Relaxed point defects in InO3Ge3N3 (P-31m)

Each is one defect in a periodic cell, named by the atoms that it adds and removes. Nearby atoms may have rearranged, and its site needn't be the most stable one. Unless it was free, the lattice is the bulk crystal's, which may come from another functional.

One O vacancy (Ge24In8N24O23, charge +2), loosely relaxed in r2SCAN+rVV10:
79
Lattice="0 0 9.7366 10.7099 0 0 5.3549 9.275 0" pbc="T T T"
In 8.031 1.528 0.001
In 10.667 3.075 0.005
In 5.312 6.201 0.004
In 13.386 7.747 0
O 7.183 0 1.216
O 4.397 1.572 1.17
O 9.806 1.557 1.222
O 1.693 2.866 1.24
O 7.14 3.052 1.208
O 4.516 4.622 1.209
O 9.872 4.653 1.209
O 12.495 6.224 1.207
O 7.051 6.399 1.236
O 9.751 7.705 1.171
O 15.162 7.72 1.22
Ge 7.119 0.001 3
Ge 9.808 1.527 3.006
Ge 4.433 1.551 2.962
Ge 1.783 3.065 3.021
Ge 7.136 3.096 2.997
Ge 9.812 4.626 2.999
Ge 4.457 4.651 2.999
Ge 7.138 6.21 3.018
Ge 12.491 6.181 2.996
Ge 9.789 7.726 2.963
Ge 15.164 7.751 3.003
N 3.518 0.001 3.466
N 6.212 1.546 3.521
N 3.565 3.094 3.544
N 8.919 3.086 3.547
N 11.611 4.622 3.522
N 6.256 4.654 3.522
N 8.919 6.183 3.543
N 14.275 6.191 3.546
N 11.567 7.73 3.521
N 8.91 0.001 3.571
N 11.579 1.544 3.61
N 6.226 7.734 3.601
Ge 1.758 0.001 4.02
N 1.799 0.001 6.053
N 9.834 4.624 6.138
N 4.479 4.653 6.137
N 7.147 0.001 6.169
N 4.472 1.535 6.175
N 9.832 1.536 6.179
N 1.801 3.088 6.174
N 7.146 3.102 6.163
N 7.155 6.191 6.175
N 12.5 6.175 6.162
N 4.478 7.741 6.178
N 9.827 7.743 6.174
Ge 3.626 0.001 6.746
Ge 8.931 0 6.742
Ge 6.268 1.548 6.723
Ge 3.596 3.113 6.678
Ge 8.928 3.095 6.711
Ge 6.259 4.639 6.724
Ge 11.614 4.637 6.726
Ge 3.573 6.181 6.709
Ge 8.95 6.164 6.678
Ge 11.623 7.728 6.723
Ge 11.589 1.581 6.75
Ge 6.234 7.697 6.752
O 3.398 0 8.518
O 8.886 0 8.52
O 0.951 1.532 8.527
O 6.269 1.595 8.507
O 8.954 3.015 8.495
O 3.67 3.111 8.465
O 11.567 4.576 8.511
O 6.212 4.7 8.51
O 9.025 6.168 8.465
O 14.309 6.26 8.493
O 6.305 7.747 8.529
O 11.624 7.68 8.506
In 2.744 1.675 9.634
In 8.097 7.601 9.635
In 5.417 3.123 9.726
In 10.771 6.153 9.726

One N vacancy (Ge24In8N23O24, charge -3), loosely relaxed in r2SCAN+rVV10:
79
Lattice="0 0 9.7366 10.7099 0 0 5.3549 9.275 0" pbc="T T T"
In 8.002 1.55 0.017
In 5.337 3.108 0.006
In 10.723 3.058 0.012
In 5.372 6.214 0.013
In 10.696 6.163 0.004
In 13.361 7.724 0.018
In 2.696 1.529 0.101
In 8.055 7.743 0.102
O 9.771 1.569 1.181
O 4.465 1.664 1.215
O 7.114 3.071 1.184
O 12.454 3.052 1.226
O 9.863 4.596 1.177
O 4.509 4.677 1.176
O 7.102 6.222 1.228
O 12.474 6.2 1.183
O 9.825 7.604 1.214
O 15.129 7.702 1.184
O 12.528 9.274 1.201
O 7.248 9.273 1.314
Ge 7.083 -0.001 3.012
Ge 9.819 1.535 2.988
Ge 1.786 3.067 3.042
Ge 7.126 3.087 2.992
Ge 9.804 4.622 2.979
Ge 4.451 4.653 2.979
Ge 7.142 6.209 3.044
Ge 12.483 6.186 2.99
Ge 4.467 7.739 2.991
Ge 4.342 1.395 3.073
Ge 9.701 7.881 3.071
Ge 2.045 0.003 3.218
N 8.906 0 3.518
N 8.914 3.08 3.524
N 3.568 3.168 3.549
N 6.238 4.637 3.526
N 11.593 4.637 3.523
N 14.27 6.192 3.526
N 6.266 1.568 3.562
N 11.547 1.563 3.583
N 8.923 6.106 3.553
N 6.197 7.713 3.587
N 11.626 7.703 3.56
N 4.454 1.523 6.163
N 9.818 1.536 6.19
N 7.146 3.107 6.164
N 12.489 3.096 6.162
N 4.455 4.635 6.18
N 9.81 4.637 6.178
N 7.134 6.176 6.163
N 12.501 6.165 6.166
N 9.809 7.75 6.165
N 15.173 7.736 6.191
N 7.151 9.274 6.184
N 12.497 9.274 6.164
Ge 0.897 1.544 6.722
Ge 6.248 1.548 6.682
Ge 3.563 3.084 6.707
Ge 8.925 3.092 6.72
Ge 6.246 4.639 6.719
Ge 11.6 4.633 6.718
Ge 3.57 6.18 6.721
Ge 8.918 6.188 6.707
Ge 6.253 7.728 6.721
Ge 11.603 7.724 6.683
Ge 14.279 9.274 6.735
Ge 8.929 9.274 6.788
O 8.839 -0.001 8.513
O 0.964 1.595 8.505
O 6.282 1.626 8.465
O 3.587 3.007 8.485
O 8.964 3.021 8.499
O 6.175 4.649 8.498
O 11.531 4.621 8.497
O 3.613 6.253 8.5
O 8.944 6.266 8.484
O 11.64 7.647 8.466
O 6.322 7.677 8.505
O 3.523 -0.001 8.552

One N vacancy (Ge24In8N23O24, charge +1), loosely relaxed in r2SCAN+rVV10:
79
Lattice="0 0 9.7366 10.7099 0 0 5.3549 9.275 0" pbc="T T T"
O 7.205 0 1.214
O 4.411 1.553 1.238
O 9.799 1.605 1.22
O 7.097 3.016 1.222
O 12.45 3.034 1.221
O 4.514 4.604 1.214
O 9.87 4.669 1.213
O 7.093 6.239 1.224
O 12.454 6.258 1.221
O 4.444 7.668 1.221
O 9.767 7.716 1.238
O 7.282 9.272 1.285
Ge 7.142 -0.001 2.994
Ge 4.465 1.527 3.004
Ge 9.81 1.546 3
Ge 7.136 3.096 3.002
Ge 12.491 3.098 3.002
Ge 4.46 4.623 2.996
Ge 9.816 4.65 2.994
Ge 7.135 6.176 3.005
Ge 12.49 6.179 3.001
Ge 9.818 7.749 3.005
Ge 15.162 7.728 3.002
Ge 7.104 9.273 3.036
N 8.93 0 3.556
N 6.24 1.531 3.569
N 11.602 1.552 3.581
N 3.559 3.071 3.571
N 8.921 3.109 3.552
N 6.247 4.634 3.557
N 11.602 4.639 3.556
N 3.562 6.165 3.553
N 8.914 6.202 3.571
N 6.244 7.722 3.582
N 11.594 7.743 3.568
N 7.14 -0.001 6.169
N 4.454 1.522 6.153
N 9.82 1.541 6.172
N 7.139 3.093 6.168
N 12.493 3.096 6.178
N 4.457 4.635 6.173
N 9.812 4.638 6.171
N 7.138 6.176 6.178
N 12.494 6.18 6.168
N 4.465 7.731 6.174
N 9.809 7.751 6.152
N 7.154 9.274 6.164
Ge 6.248 1.54 6.717
Ge 11.6 1.546 6.727
Ge 3.569 3.09 6.713
Ge 8.923 3.092 6.724
Ge 6.247 4.633 6.731
Ge 11.603 4.64 6.73
Ge 3.567 6.179 6.726
Ge 8.924 6.182 6.712
Ge 6.245 7.726 6.728
Ge 11.603 7.733 6.717
Ge 14.284 9.274 6.728
Ge 8.93 9.273 6.781
O 8.874 0 8.513
O 0.916 1.589 8.516
O 6.273 1.586 8.505
O 3.615 3.015 8.501
O 8.949 3.043 8.51
O 6.189 4.63 8.516
O 11.546 4.642 8.515
O 14.303 6.23 8.512
O 8.972 6.254 8.5
O 6.273 7.681 8.516
O 11.628 7.688 8.504
O 8.863 9.272 8.555
In 8.039 1.542 9.723
In 2.661 1.564 9.727
In 5.36 3.073 9.723
In 10.697 3.109 9.725
In 5.341 6.164 9.727
In 10.719 6.2 9.722
In 8.018 7.704 9.728
In 13.395 7.733 9.723

One N vacancy (Ge24In8N23O24, charge -1), loosely relaxed in r2SCAN+rVV10:
79
Lattice="0 0 9.7366 10.7099 0 0 5.3549 9.275 0" pbc="T T T"
In 8.056 1.533 0.001
In 10.715 3.138 0.031
In 5.333 6.163 0
In 10.64 6.261 0.032
In 7.959 7.764 0.047
In 2.676 1.564 0.071
O 4.477 1.63 1.184
O 9.811 1.604 1.211
O 7.15 3.058 1.173
O 12.461 3.06 1.249
O 4.519 4.607 1.203
O 9.863 4.685 1.223
O 7.083 6.224 1.219
O 12.411 6.251 1.205
O 15.105 7.653 1.188
O 9.715 7.768 1.248
O 12.565 9.27 1.206
O 1.816 0.027 1.282
Ge 4.619 1.38 2.976
Ge 9.879 1.511 3
Ge 1.821 3.022 3.044
Ge 7.225 3.108 2.964
Ge 4.462 4.56 2.993
Ge 9.84 4.686 3.02
Ge 7.14 6.166 3.02
Ge 12.44 6.178 2.999
Ge 15.124 7.661 2.98
Ge 9.676 8.009 3.041
Ge 12.517 9.261 3.006
Ge 7.207 9.091 3.116
N 3.624 2.979 3.544
N 9.001 3.106 3.535
N 6.267 4.6 3.533
N 14.225 6.109 3.522
N 11.553 7.75 3.543
N 14.31 9.244 3.533
N 0.937 1.466 3.587
N 6.398 1.582 3.551
N 11.626 4.603 3.556
N 8.932 6.24 3.553
N 6.131 7.619 3.581
N 1.785 0.005 6.201
N 7.136 -0.001 6.154
N 4.455 1.523 6.163
N 9.817 1.545 6.186
N 7.146 3.103 6.169
N 12.483 3.108 6.187
N 4.449 4.635 6.157
N 9.805 4.652 6.19
N 7.133 6.184 6.168
N 12.484 6.181 6.17
N 15.163 7.731 6.171
N 9.796 7.764 6.156
Ge 6.251 1.546 6.695
Ge 3.564 3.088 6.713
Ge 8.923 3.1 6.734
Ge 6.243 4.639 6.704
Ge 8.911 6.199 6.722
Ge 14.269 6.179 6.712
Ge 6.234 7.728 6.722
Ge 11.591 7.737 6.699
Ge 14.276 9.274 6.718
Ge 3.566 0.008 6.799
Ge 11.597 1.553 6.75
Ge 11.594 4.65 6.754
O 6.307 1.597 8.478
O 11.646 1.636 8.531
O 3.608 3.015 8.493
O 8.971 3.039 8.515
O 6.178 4.645 8.487
O 11.506 4.693 8.533
O 14.294 6.221 8.495
O 8.923 6.306 8.505
O 6.245 7.674 8.506
O 11.604 7.692 8.486
O 14.211 9.26 8.499
O 3.494 0.015 8.565
In 5.381 3.085 9.708
In 13.357 7.714 9.718

One N vacancy (Ge24In8N23O24, charge -2, atomic moments summing to 0.7 μB), loosely relaxed in r2SCAN+rVV10:
79
Lattice="0 0 9.7366 10.7099 0 0 5.3549 9.275 0" pbc="T T T"
In 8.035 1.538 0.007
In 10.723 3.104 0.024
In 5.35 6.184 0.005
In 10.659 6.22 0.025
In 2.69 1.551 0.091
In 7.996 7.76 0.076
O 9.794 1.59 1.195
O 4.473 1.653 1.202
O 7.139 3.066 1.174
O 12.46 3.061 1.241
O 4.515 4.64 1.188
O 9.863 4.643 1.2
O 7.093 6.22 1.221
O 12.437 6.224 1.19
O 9.76 7.692 1.243
O 15.114 7.675 1.181
O 12.55 9.269 1.199
O 1.834 0.018 1.286
Ge 4.48 1.376 3.033
Ge 9.852 1.523 2.993
Ge 1.808 3.044 3.047
Ge 7.175 3.097 2.974
Ge 4.456 4.604 2.985
Ge 9.824 4.648 3
Ge 7.14 6.185 3.029
Ge 12.467 6.177 2.991
Ge 15.151 7.702 2.98
Ge 12.48 9.269 3.005
Ge 9.702 7.921 3.071
Ge 7.298 9.182 3.159
N 6.335 1.576 3.548
N 8.958 3.09 3.53
N 6.252 4.618 3.527
N 11.61 4.619 3.541
N 14.252 6.152 3.519
N 14.287 9.26 3.523
N 0.887 1.516 3.586
N 3.595 3.081 3.557
N 8.924 6.158 3.558
N 6.164 7.668 3.572
N 11.604 7.721 3.551
N 1.789 0.003 6.199
N 4.454 1.523 6.164
N 9.818 1.541 6.189
N 7.147 3.105 6.167
N 12.485 3.104 6.18
N 4.452 4.636 6.165
N 9.807 4.646 6.188
N 7.133 6.181 6.167
N 12.491 6.174 6.168
N 15.169 7.734 6.177
N 9.802 7.757 6.162
N 12.492 9.274 6.157
Ge 6.249 1.547 6.689
Ge 11.602 1.549 6.742
Ge 3.564 3.087 6.709
Ge 8.924 3.096 6.729
Ge 6.243 4.639 6.708
Ge 11.597 4.643 6.741
Ge 8.914 6.194 6.718
Ge 14.274 6.181 6.711
Ge 6.242 7.729 6.723
Ge 11.596 7.731 6.692
Ge 14.277 9.274 6.722
Ge 3.57 0.004 6.795
O 0.952 1.62 8.523
O 6.299 1.609 8.472
O 3.601 3.012 8.488
O 8.971 3.03 8.508
O 6.177 4.645 8.49
O 11.515 4.666 8.519
O 14.307 6.234 8.493
O 8.929 6.292 8.498
O 6.276 7.675 8.506
O 11.617 7.671 8.477
O 14.203 9.264 8.502
O 3.508 0.008 8.56
In 5.363 3.093 9.726
In 13.357 7.715 9.731

One Ge vacancy (Ge23In8N24O24, charge -4), loosely relaxed in r2SCAN+rVV10:
79
Lattice="0 0 9.7366 10.7099 0 0 5.3549 9.275 0" pbc="T T T"
In 8.048 1.565 0.094
In 5.303 3.11 0.071
In 10.658 6.163 0.071
In 13.402 7.708 0.094
O 7.113 9.273 0.912
O 7.204 -0.001 1.245
O 4.402 1.582 1.216
O 7.098 3.074 1.212
O 9.88 4.553 1.192
O 4.526 4.721 1.192
O 12.454 6.199 1.212
O 9.757 7.693 1.214
O 9.805 1.618 1.321
O 1.743 2.939 1.286
O 7.096 6.334 1.286
O 4.449 7.654 1.322
Ge 7.135 -0.001 3.047
Ge 4.401 1.47 3.02
Ge 7.123 3.1 3.01
Ge 4.44 4.638 2.985
Ge 9.794 4.635 2.985
Ge 12.478 6.173 3.01
Ge 9.756 7.804 3.019
Ge 9.876 1.554 3.137
Ge 12.449 3.015 3.089
Ge 7.095 6.257 3.089
Ge 4.521 7.72 3.137
N 6.249 1.554 3.523
N 3.566 3.091 3.522
N 6.227 4.618 3.523
N 11.582 4.655 3.522
N 8.921 6.183 3.521
N 11.605 7.718 3.522
N 8.924 -0.001 3.581
N 8.879 3.122 3.565
N 14.234 6.152 3.564
N 9.088 9.274 3.815
N 11.478 1.747 3.976
N 6.123 7.525 3.977
N 1.781 -0.001 6.068
N 4.512 1.618 6.148
N 1.882 3.221 6.069
N 7.238 6.051 6.067
N 9.867 7.656 6.147
N 9.717 1.524 6.155
Ge 11.604 1.602 6.22
N 9.85 4.597 6.246
N 4.494 4.676 6.247
Ge 6.249 7.67 6.214
N 15.072 7.749 6.154
N 7.121 -0.001 6.284
N 7.146 3.088 6.257
N 12.501 6.185 6.257
Ge 8.936 9.274 6.414
Ge 3.593 3.116 6.747
Ge 8.949 6.157 6.746
Ge 6.239 1.55 6.806
Ge 8.93 3.072 6.782
Ge 6.283 4.648 6.795
Ge 11.638 4.625 6.794
Ge 14.286 6.201 6.783
Ge 11.594 7.723 6.805
Ge 14.286 9.274 6.82
O 6.317 7.5 8.148
O 11.671 1.77 8.151
O 8.955 9.274 8.243
O 3.593 3.061 8.532
O 8.95 6.211 8.531
O 6.285 1.624 8.585
O 8.973 3.011 8.567
O 6.203 4.622 8.572
O 11.559 4.651 8.571
O 3.618 6.262 8.567
O 11.641 7.648 8.584
O 14.227 9.274 8.604
In 2.644 1.454 9.595
In 7.998 7.818 9.592
In 10.799 2.977 9.71
In 5.443 6.296 9.71

One Ge vacancy (Ge23In8N24O24, charge -3, atomic moments summing to 0.8 μB), loosely relaxed in r2SCAN+rVV10:
79
Lattice="0 0 9.7366 10.7099 0 0 5.3549 9.275 0" pbc="T T T"
In 5.346 3.153 0.007
In 10.701 6.12 0.006
In 8.048 1.562 0.096
In 13.403 7.712 0.096
O 4.455 1.646 1.143
O 9.809 7.628 1.14
O 7.19 -0.001 1.246
O 7.101 3.07 1.216
O 9.882 4.548 1.171
O 4.528 4.726 1.171
O 12.456 6.203 1.215
O 9.826 1.588 1.313
O 1.704 2.938 1.309
O 7.057 6.337 1.31
O 4.471 7.685 1.314
O 7.357 9.274 1.255
Ge 4.413 1.518 2.921
Ge 9.768 7.755 2.919
Ge 7.132 -0.001 3.044
Ge 7.104 3.1 3.012
Ge 9.783 4.623 2.962
Ge 4.428 4.651 2.961
Ge 12.459 6.173 3.011
Ge 9.872 1.548 3.133
Ge 12.433 3.013 3.119
Ge 7.078 6.259 3.119
Ge 4.517 7.726 3.133
N 8.893 9.274 3.429
N 6.215 1.541 3.526
N 3.562 3.093 3.501
N 6.21 4.618 3.53
N 11.564 4.655 3.53
N 8.916 6.181 3.501
N 11.57 7.732 3.525
N 8.915 -0.001 3.586
N 8.865 3.111 3.552
N 14.22 6.162 3.552
N 11.467 1.733 3.996
N 6.113 7.54 3.997
N 1.837 -0.001 6.09
N 1.869 3.202 6.074
N 7.225 6.07 6.072
N 4.475 1.549 6.187
N 9.736 1.526 6.188
Ge 11.614 1.587 6.211
N 7.139 3.086 6.217
N 9.832 4.613 6.224
N 4.477 4.66 6.225
N 12.494 6.187 6.217
Ge 6.26 7.685 6.2
N 9.831 7.724 6.186
N 15.091 7.748 6.187
N 12.496 9.274 6.261
Ge 3.583 3.102 6.745
Ge 6.271 4.644 6.749
Ge 11.626 4.629 6.748
Ge 8.939 6.17 6.745
Ge 8.911 9.273 6.715
Ge 6.245 1.543 6.775
Ge 8.922 3.079 6.769
Ge 14.278 6.194 6.77
Ge 11.6 7.729 6.775
Ge 14.295 9.274 6.838
O 1.009 1.701 8.224
O 6.365 7.568 8.221
O 3.604 -0.001 8.482
O 3.601 3.052 8.522
O 11.578 4.614 8.529
O 6.223 4.658 8.529
O 8.957 6.221 8.521
O 6.309 1.631 8.552
O 8.958 3.019 8.554
O 14.312 6.254 8.554
O 11.664 7.641 8.552
O 14.235 9.274 8.618
In 2.64 1.503 9.702
In 10.778 2.974 9.688
In 5.423 6.3 9.687
In 7.993 7.77 9.699

One In vacancy (Ge24In7N24O24, charge -3), loosely relaxed in r2SCAN+rVV10:
79
Lattice="0 0 9.7366 10.7099 0 0 5.3549 9.275 0" pbc="T T T"
In 2.245 1.796 0.001
In 8.467 1.792 0
In 5.356 2.936 0
In 10.709 5.679 0
In 5.356 6.183 -0.001
In 8.167 7.806 -0.001
In 13.252 7.803 0.001
O 1.864 0.026 1.212
O 7.288 0.159 1.188
O 4.248 1.595 1.189
O 7.124 3.007 1.212
O 4.601 4.587 1.204
O 12.431 6.235 1.214
O 7.115 6.326 1.205
O 9.884 7.52 1.187
O 15.06 7.634 1.205
O 10 1.48 1.31
O 12.458 3.282 1.31
O 9.669 4.51 1.311
Ge 1.782 0.013 2.99
Ge 7.153 0.021 2.955
Ge 4.438 1.544 2.956
Ge 9.844 1.536 3.037
Ge 7.154 3.087 2.989
Ge 12.492 3.117 3.036
Ge 4.47 4.62 2.98
Ge 9.798 4.619 3.038
Ge 7.152 6.196 2.98
Ge 12.487 6.172 2.991
Ge 9.833 7.708 2.955
Ge 15.156 7.732 2.98
N 6.222 1.541 3.517
N 6.269 4.647 3.53
N 3.573 6.16 3.531
N 6.231 7.739 3.531
N 11.616 7.753 3.517
N 8.943 9.252 3.516
N 0.926 1.54 3.627
N 3.595 3.095 3.599
N 8.907 3.066 3.628
N 11.593 4.666 3.628
N 8.913 6.201 3.598
N 14.274 9.252 3.599
N 9.783 1.539 6.111
N 1.801 3.065 6.111
N 7.115 3.095 6.139
N 9.827 4.666 6.11
N 12.507 6.201 6.138
N 7.145 9.252 6.138
N 4.487 1.542 6.219
N 4.441 4.647 6.205
N 7.138 6.16 6.204
N 4.479 7.738 6.205
N 9.803 7.753 6.22
N 12.476 9.252 6.22
Ge 8.927 0.011 6.747
Ge 11.575 1.535 6.703
Ge 3.555 3.087 6.747
Ge 8.928 3.117 6.701
Ge 11.622 4.619 6.702
Ge 8.933 6.173 6.747
Ge 3.556 0.021 6.781
Ge 6.271 1.543 6.781
Ge 6.239 4.621 6.755
Ge 14.267 6.195 6.756
Ge 6.263 7.73 6.755
Ge 11.587 7.707 6.781
O 11.42 1.478 8.43
O 8.967 3.278 8.428
O 11.753 4.512 8.428
O 8.845 0.023 8.524
O 3.423 0.16 8.549
O 6.462 1.593 8.548
O 3.588 3.008 8.524
O 6.112 4.587 8.531
O 8.988 6.236 8.524
O 14.306 6.325 8.532
O 11.536 7.518 8.549
O 6.36 7.634 8.531

One In vacancy (Ge24In7N24O24, charge -2, atomic moments summing to 0.8 μB), loosely relaxed in r2SCAN+rVV10:
79
Lattice="0 0 9.7366 10.7099 0 0 5.3549 9.275 0" pbc="T T T"
In 2.277 1.78 0.001
In 8.436 1.777 0
In 5.357 2.95 0
In 10.71 5.708 0
In 5.356 6.184 0
In 8.159 7.797 0.001
In 13.262 7.797 0.001
O 1.855 0.028 1.209
O 7.297 0.158 1.188
O 4.248 1.603 1.188
O 7.13 3.016 1.212
O 4.588 4.59 1.205
O 12.436 6.226 1.212
O 7.12 6.314 1.206
O 9.88 7.515 1.187
O 15.069 7.646 1.205
O 9.998 1.518 1.316
O 12.417 3.253 1.316
O 9.708 4.486 1.316
Ge 1.783 0.008 2.987
Ge 7.15 0.023 2.955
Ge 4.438 1.542 2.955
Ge 7.15 3.09 2.99
Ge 4.47 4.627 2.982
Ge 7.149 6.194 2.982
Ge 12.49 6.175 2.99
Ge 9.835 7.708 2.955
Ge 15.161 7.729 2.982
Ge 9.843 1.542 3.061
Ge 12.486 3.115 3.059
Ge 9.801 4.618 3.057
N 6.221 1.544 3.517
N 6.267 4.646 3.535
N 3.572 6.164 3.535
N 6.234 7.739 3.535
N 11.618 7.753 3.516
N 8.942 9.25 3.515
N 0.926 1.536 3.634
N 3.589 3.096 3.586
N 8.904 3.068 3.635
N 11.595 4.668 3.635
N 8.915 6.196 3.589
N 14.277 9.257 3.587
N 9.782 1.535 6.102
N 1.806 3.069 6.102
N 7.119 3.095 6.149
N 9.824 4.667 6.104
N 12.505 6.196 6.148
N 4.487 1.544 6.219
N 4.443 4.646 6.201
N 7.138 6.164 6.202
N 4.476 7.738 6.202
N 9.801 7.753 6.222
N 7.141 9.258 6.152
N 12.476 9.25 6.221
Ge 8.925 0.007 6.748
Ge 11.574 1.543 6.672
Ge 3.56 3.09 6.747
Ge 8.931 3.114 6.679
Ge 11.618 4.617 6.683
Ge 8.93 6.174 6.748
Ge 3.56 0.023 6.782
Ge 6.271 1.541 6.781
Ge 6.24 4.625 6.754
Ge 14.271 6.193 6.755
Ge 6.258 7.727 6.755
Ge 11.584 7.707 6.781
O 11.424 1.523 8.419
O 9.004 3.248 8.421
O 11.721 4.489 8.423
O 8.856 0.025 8.526
O 3.412 0.158 8.55
O 6.461 1.598 8.549
O 3.582 3.016 8.525
O 6.124 4.591 8.531
O 8.984 6.225 8.526
O 14.302 6.314 8.532
O 11.541 7.512 8.549
O 6.352 7.647 8.531

One interstitial O atom (Ge24In8N24O25, charge -2), loosely relaxed in r2SCAN+rVV10:
81
Lattice="0 0 9.7366 10.7099 0 0 5.3549 9.275 0" pbc="T T T"
In 10.694 3.085 0
O 7.586 0.004 1.23
O 9.804 1.602 1.193
O 4.208 1.964 1.234
O 7.063 2.996 1.224
O 12.421 3.063 1.189
O 9.846 4.593 1.19
O 4.486 4.679 1.191
O 7.057 6.204 1.187
O 12.414 6.285 1.223
O 9.551 7.305 1.237
O 4.443 7.674 1.191
O 7.253 9.274 1.226
O 10.68 9.27 2.084
Ge 4.503 1.434 2.949
Ge 12.341 9.273 2.945
Ge 9.764 1.527 2.982
Ge 1.793 3.072 2.977
Ge 7.127 3.107 3.029
Ge 4.441 4.602 2.98
Ge 9.795 4.67 2.978
Ge 7.147 6.2 2.975
Ge 12.481 6.166 3.027
Ge 15.118 7.745 2.981
Ge 9.857 7.837 2.95
Ge 7.102 9.273 3.03
N 11.552 1.548 3.524
N 8.921 3.113 3.526
N 11.593 4.607 3.523
N 6.237 4.664 3.526
N 3.566 6.158 3.526
N 6.197 7.724 3.521
N 3.561 3.069 3.588
N 8.914 6.2 3.589
N 14.232 9.273 3.587
N 3.444 -0.001 3.714
N 6.278 1.634 3.698
N 11.633 7.638 3.701
N 12.464 3.088 6.15
N 4.441 4.64 6.149
N 9.796 4.633 6.149
N 7.109 6.186 6.149
N 7.102 0 6.164
N 4.444 1.537 6.161
N 9.792 1.55 6.15
N 7.125 3.111 6.18
N 12.48 6.162 6.178
N 9.798 7.736 6.156
N 15.147 7.723 6.15
N 7.087 9.274 6.172
Ge 6.224 1.548 6.688
Ge 11.569 1.544 6.705
Ge 3.547 3.088 6.665
Ge 8.905 3.098 6.704
Ge 6.226 4.645 6.703
Ge 11.581 4.628 6.705
Ge 8.902 6.185 6.662
Ge 14.259 6.175 6.703
Ge 6.213 7.728 6.705
Ge 11.578 7.724 6.683
Ge 8.894 9.273 6.67
Ge 14.251 9.274 6.667
O 8.843 0.002 8.447
O 3.581 3.042 8.446
O 8.934 6.232 8.442
O 6.268 1.62 8.483
O 11.598 1.597 8.488
O 8.95 3.053 8.486
O 11.527 4.616 8.487
O 6.17 4.662 8.486
O 14.295 6.223 8.486
O 6.235 7.676 8.488
O 11.617 7.655 8.479
O 8.817 9.27 8.468
In 2.644 1.557 9.703
In 8.037 1.562 9.708
In 5.336 3.125 9.708
In 5.326 6.189 9.735
In 10.685 6.152 9.707
In 7.99 7.711 9.703
In 13.383 7.72 9.706

One interstitial O atom (Ge24In8N24O25, charge -1, atomic moments summing to 0.8 μB), loosely relaxed in r2SCAN+rVV10:
81
Lattice="0 0 9.7366 10.7099 0 0 5.3549 9.275 0" pbc="T T T"
O 7.541 0.004 1.233
O 9.799 1.602 1.191
O 4.232 1.915 1.241
O 7.053 2.979 1.226
O 12.426 3.061 1.189
O 9.844 4.602 1.189
O 4.486 4.668 1.189
O 7.063 6.209 1.188
O 12.403 6.302 1.225
O 9.575 7.35 1.24
O 4.439 7.673 1.19
O 7.261 9.274 1.229
O 10.684 9.271 2.099
Ge 7.026 0.002 2.974
Ge 4.488 1.462 2.984
Ge 9.772 1.534 2.978
Ge 1.785 3.075 2.976
Ge 7.127 3.11 3.02
Ge 4.443 4.611 2.976
Ge 9.797 4.66 2.975
Ge 7.139 6.197 2.974
Ge 12.482 6.164 3.018
Ge 15.127 7.739 2.977
Ge 9.838 7.808 2.979
Ge 7.099 9.274 3.023
N 11.558 1.547 3.526
N 8.917 3.109 3.527
N 11.592 4.613 3.525
N 6.236 4.66 3.526
N 3.562 6.162 3.526
N 6.202 7.726 3.525
N 3.557 3.076 3.576
N 8.911 6.193 3.578
N 14.243 9.273 3.576
N 6.272 1.62 3.699
N 11.625 7.654 3.697
N 8.816 9.273 3.708
N 9.792 1.547 6.145
N 12.467 3.09 6.145
N 4.438 4.638 6.145
N 9.794 4.635 6.143
N 7.112 6.184 6.144
N 15.146 7.726 6.144
N 7.101 -0.001 6.163
N 4.443 1.536 6.162
N 7.12 3.102 6.173
N 12.474 6.172 6.17
N 9.798 7.738 6.159
N 7.1 9.274 6.169
Ge 6.222 1.546 6.702
Ge 11.571 1.544 6.698
Ge 3.546 3.089 6.675
Ge 8.904 3.097 6.696
Ge 6.226 4.643 6.696
Ge 11.581 4.631 6.696
Ge 8.901 6.183 6.671
Ge 14.257 6.177 6.696
Ge 6.215 7.728 6.696
Ge 11.577 7.728 6.701
Ge 8.899 9.273 6.694
Ge 14.252 9.274 6.673
O 8.84 0 8.453
O 6.262 1.609 8.495
O 11.593 1.595 8.482
O 3.582 3.037 8.456
O 8.947 3.057 8.481
O 11.53 4.618 8.481
O 6.174 4.658 8.481
O 8.933 6.235 8.452
O 14.294 6.219 8.481
O 6.233 7.677 8.481
O 11.613 7.666 8.494
O 8.829 9.272 8.489
In 2.634 1.558 9.697
In 8.04 1.565 9.698
In 5.337 3.125 9.699
In 10.691 3.088 9.724
In 10.686 6.149 9.698
In 5.327 6.185 9.724
In 7.982 7.711 9.695
In 13.389 7.715 9.697
